Relaxed surfaces of Sc5S2Se6 (P21)

Miller indices refer to the conventional cell with roughly a = 10.7 Å, b = 10.8 Å, c = 11.9 Å, beta = 116.5°. A slab's termination, or an adsorbate's site, needn't be the most stable one. Unless it was free, the lattice is the bulk crystal's, which may come from another functional.

A (001) slab with H added as an adsorbate (1 H, 8 S, 20 Sc and 24 Se atoms), relaxed in r2SCAN with the first 26 atoms held:
53
Lattice="10.8355 0 0 0 10.8368 0 0 0 23.2182" pbc="T T F"
S 0.024 2.696 5.079
Se 4.099 6.68 5.861
Se 9.31 6.683 6.18
Se 3.985 1.395 6.272
Se 6.731 4.056 6.284
Se 6.545 9.422 6.294
Se 1.235 4.058 6.44
S 1.471 9.667 6.359
Sc 4.096 4.108 6.494
Sc 6.673 6.832 6.46
Sc 3.96 9.285 6.498
Sc 1.446 1.267 6.633
Sc 9.355 4.193 6.576
Sc 9.507 6.873 8.871
Sc 1.176 9.422 8.878
Se 9.428 9.482 8.858
Se 4.041 4.076 9.001
S 9.259 4.192 9.022
Se 1.269 6.822 9.025
Sc 6.836 9.616 9.01
S 1.423 1.206 9.082
Sc 4.07 1.424 9.096
Se 6.668 1.386 9.08
Sc 6.691 3.966 9.095
Se 6.729 6.807 9.063
Se 4.022 9.502 9.071
Sc 9.458 3.999 11.644
Se 1.248 4.064 11.63
S 6.819 4.219 11.628
Se 9.433 6.771 11.635
Se 1.32 9.478 11.639
S 3.869 1.265 11.674
Se 9.452 1.366 11.654
Sc 1.259 1.464 11.663
Sc 1.402 6.675 11.715
Se 6.699 9.446 11.675
Se 4.004 6.819 11.848
Sc 6.609 6.842 11.865
Sc 4.103 9.448 11.876
Sc 4.105 1.399 14.108
Sc 6.729 4.073 14.089
Sc 9.314 1.27 14.183
Sc 9.382 6.893 14.225
S 6.905 6.575 14.345
Sc 1.247 9.494 14.251
Se 1.28 1.354 14.381
Se 9.375 4.038 14.387
Se 1.165 6.862 14.388
Se 3.888 9.678 14.526
S 4.156 3.944 14.649
Se 6.722 1.489 14.692
Se 9.519 9.503 14.847
H 4.381 3.743 15.964

A (001) slab with H added as an adsorbate (1 H, 8 S, 20 Sc and 24 Se atoms), relaxed in r2SCAN with the first 26 atoms held:
53
Lattice="10.8355 0 0 0 10.8368 0 0 0 23.2182" pbc="T T F"
S 0.024 2.696 5.079
Se 4.099 6.68 5.861
Se 9.31 6.683 6.18
Se 3.985 1.395 6.272
Se 6.731 4.056 6.284
Se 6.545 9.422 6.294
Se 1.235 4.058 6.44
S 1.471 9.667 6.359
Sc 4.096 4.108 6.494
Sc 6.673 6.832 6.46
Sc 3.96 9.285 6.498
Sc 1.446 1.267 6.633
Sc 9.355 4.193 6.576
Sc 9.507 6.873 8.871
Sc 1.176 9.422 8.878
Se 9.428 9.482 8.858
Se 4.041 4.076 9.001
S 9.259 4.192 9.022
Se 1.269 6.822 9.025
Sc 6.836 9.616 9.01
S 1.423 1.206 9.082
Sc 4.07 1.424 9.096
Se 6.668 1.386 9.08
Sc 6.691 3.966 9.095
Se 6.729 6.807 9.063
Se 4.022 9.502 9.071
Se 9.462 1.359 11.648
Sc 1.277 1.474 11.621
Se 1.231 4.067 11.631
S 6.811 4.211 11.632
Se 9.433 6.77 11.644
Se 1.327 9.48 11.646
S 3.865 1.281 11.665
Sc 9.439 4.006 11.661
Sc 1.406 6.674 11.714
Se 6.702 9.45 11.672
Se 4.004 6.833 11.858
Sc 6.609 6.842 11.857
Sc 4.105 9.472 11.899
Sc 3.953 1.506 14.133
Sc 6.636 4.122 14.124
Sc 9.507 1.278 14.156
Sc 9.383 6.892 14.234
S 6.903 6.615 14.331
Sc 1.29 9.464 14.259
Se 6.799 1.236 14.392
Se 1.286 1.372 14.376
Se 9.319 4.015 14.423
Se 1.171 6.842 14.388
Se 3.895 9.721 14.544
Se 9.572 9.512 14.885
S 4.449 3.663 15.028
H 6.735 1.382 15.854

A (001) slab (8 S, 20 Sc and 24 Se atoms), relaxed in r2SCAN with the first 26 atoms held:
52
Lattice="10.8355 0 0 0 10.8368 0 0 0 23.2182" pbc="T T F"
S 0.024 2.696 5.079
Se 4.099 6.68 5.861
Se 9.31 6.683 6.18
Se 3.985 1.395 6.272
Se 6.731 4.056 6.284
Se 6.545 9.422 6.294
Se 1.235 4.058 6.44
S 1.471 9.667 6.359
Sc 4.096 4.108 6.494
Sc 6.673 6.832 6.46
Sc 3.96 9.285 6.498
Sc 1.446 1.267 6.633
Sc 9.355 4.193 6.576
Sc 9.507 6.873 8.871
Sc 1.176 9.422 8.878
Se 9.428 9.482 8.858
Se 4.041 4.076 9.001
S 9.259 4.192 9.022
Se 1.269 6.822 9.025
Sc 6.836 9.616 9.01
S 1.423 1.206 9.082
Sc 4.07 1.424 9.096
Se 6.668 1.386 9.08
Sc 6.691 3.966 9.095
Se 6.729 6.807 9.063
Se 4.022 9.502 9.071
Sc 1.273 1.467 11.624
Se 1.25 4.047 11.639
Sc 9.488 4.007 11.622
S 6.839 4.221 11.637
Se 9.438 6.766 11.645
S 3.844 1.242 11.697
Se 9.46 1.357 11.718
Sc 1.417 6.653 11.707
Se 6.688 9.443 11.692
Se 1.312 9.463 11.654
Sc 6.591 6.843 11.839
Sc 4.091 9.395 11.848
Se 4.009 6.786 11.861
Sc 3.938 1.239 14.143
Sc 6.865 4.164 14.086
Sc 9.513 1.328 14.226
Sc 9.376 6.984 14.218
Se 6.651 1.368 14.334
Sc 1.253 9.44 14.256
Se 1.313 1.376 14.434
Se 9.404 4.038 14.447
S 6.888 6.599 14.359
Se 1.125 6.849 14.423
Se 3.889 9.585 14.538
Se 9.511 9.591 14.848
S 5.42 2.762 15.64

A (001) slab with OH added as an adsorbate (1 H, 1 O, 8 S, 20 Sc and 24 Se atoms), relaxed in r2SCAN with the first 26 atoms held:
54
Lattice="10.8355 0 0 0 10.8368 0 0 0 23.2182" pbc="T T F"
S 0.024 2.696 5.079
Se 4.099 6.68 5.861
Se 9.31 6.683 6.18
Se 3.985 1.395 6.272
Se 6.731 4.056 6.284
Se 6.545 9.422 6.294
Se 1.235 4.058 6.44
S 1.471 9.667 6.359
Sc 4.096 4.108 6.494
Sc 6.673 6.832 6.46
Sc 3.96 9.285 6.498
Sc 1.446 1.267 6.633
Sc 9.355 4.193 6.576
Sc 9.507 6.873 8.871
Sc 1.176 9.422 8.878
Se 9.428 9.482 8.858
Se 4.041 4.076 9.001
S 9.259 4.192 9.022
Se 1.269 6.822 9.025
Sc 6.836 9.616 9.01
S 1.423 1.206 9.082
Sc 4.07 1.424 9.096
Se 6.668 1.386 9.08
Sc 6.691 3.966 9.095
Se 6.729 6.807 9.063
Se 4.022 9.502 9.071
S 3.848 1.252 11.644
Sc 1.293 1.478 11.628
Se 1.244 4.077 11.638
S 6.838 4.225 11.598
Se 9.48 1.36 11.666
Sc 9.431 4.009 11.672
Sc 1.385 6.686 11.721
Se 9.421 6.776 11.659
Se 6.7 9.433 11.676
Se 1.317 9.483 11.655
Se 3.989 6.824 11.861
Sc 6.594 6.816 11.864
Sc 4.094 9.489 11.914
H 3.99 4.134 13.098
O 4.45 3.653 13.802
Se 6.77 1.236 13.996
Sc 4.075 1.644 14.136
Sc 6.488 4.011 14.103
Sc 9.525 1.325 14.185
Sc 9.341 6.902 14.248
S 6.846 6.52 14.344
Sc 1.283 9.486 14.27
Se 1.339 1.42 14.393
Se 9.259 4.014 14.41
Se 1.13 6.857 14.405
Se 3.882 9.785 14.523
Se 9.554 9.547 14.869
S 5.982 2.161 15.876
